Relaxed crystal structures

SrPb2Bi2 (P-3m1), relaxed in r2SCAN:
{"group": "P-3m1", "cell": {"a": 4.649, "c": 10.283}, "sites": [["Sr", "1a", 0, 0, 0], ["Pb", "2d", "1/3", "2/3", 0.6415], ["Bi", "2d", "1/3", "2/3", 0.2046]]}

SrPb2As2 (P-3m1), relaxed in r2SCAN:
{"group": "P-3m1", "cell": {"a": 4.272, "c": 10.024}, "sites": [["Sr", "1a", 0, 0, 0], ["Pb", "2d", "1/3", "2/3", 0.6595], ["As", "2d", "1/3", "2/3", 0.1945]]}

SrPb2Sb2 (P-3m1), relaxed in r2SCAN:
{"group": "P-3m1", "cell": {"a": 4.543, "c": 10.307}, "sites": [["Sr", "1a", 0, 0, 0], ["Pb", "2d", "1/3", "2/3", 0.6473], ["Sb", "2d", "1/3", "2/3", 0.2032]]}

Tl2SrTe2 (P-3m1), relaxed in r2SCAN:
{"group": "P-3m1", "cell": {"a": 4.685, "c": 10.235}, "sites": [["Sr", "1a", 0, 0, 0], ["Tl", "2d", "1/3", "2/3", 0.6331], ["Te", "2d", "1/3", "2/3", 0.1915]]}

SrSn2Bi2 (P-3m1), relaxed in r2SCAN:
{"group": "P-3m1", "cell": {"a": 4.534, "c": 10.367}, "sites": [["Sr", "1a", 0, 0, 0], ["Sn", "2d", "1/3", "2/3", 0.6393], ["Bi", "2d", "1/3", "2/3", 0.2107]]}

SrPb2N2 (P-3m1), relaxed in r2SCAN:
{"group": "P-3m1", "cell": {"a": 3.573, "c": 9.547}, "sites": [["Sr", "1a", 0, 0, 0], ["Pb", "2d", "1/3", "2/3", 0.6963], ["N", "2d", "1/3", "2/3", 0.1709]]}

SrCd2Bi2 (P-3m1), relaxed in r2SCAN:
{"group": "P-3m1", "cell": {"a": 4.861, "c": 7.998}, "sites": [["Sr", "1a", 0, 0, 0], ["Cd", "2d", "1/3", "2/3", 0.6282], ["Bi", "2d", "1/3", "2/3", 0.2474]]}

SrPb2Sb2 (P-3m1), relaxed in HSE06:
{"group": "P-3m1", "cell": {"a": 4.545, "c": 10.29}, "sites": [["Sr", "1a", 0, 0, 0], ["Pb", "2d", "1/3", "2/3", 0.6489], ["Sb", "2d", "1/3", "2/3", 0.2029]]}
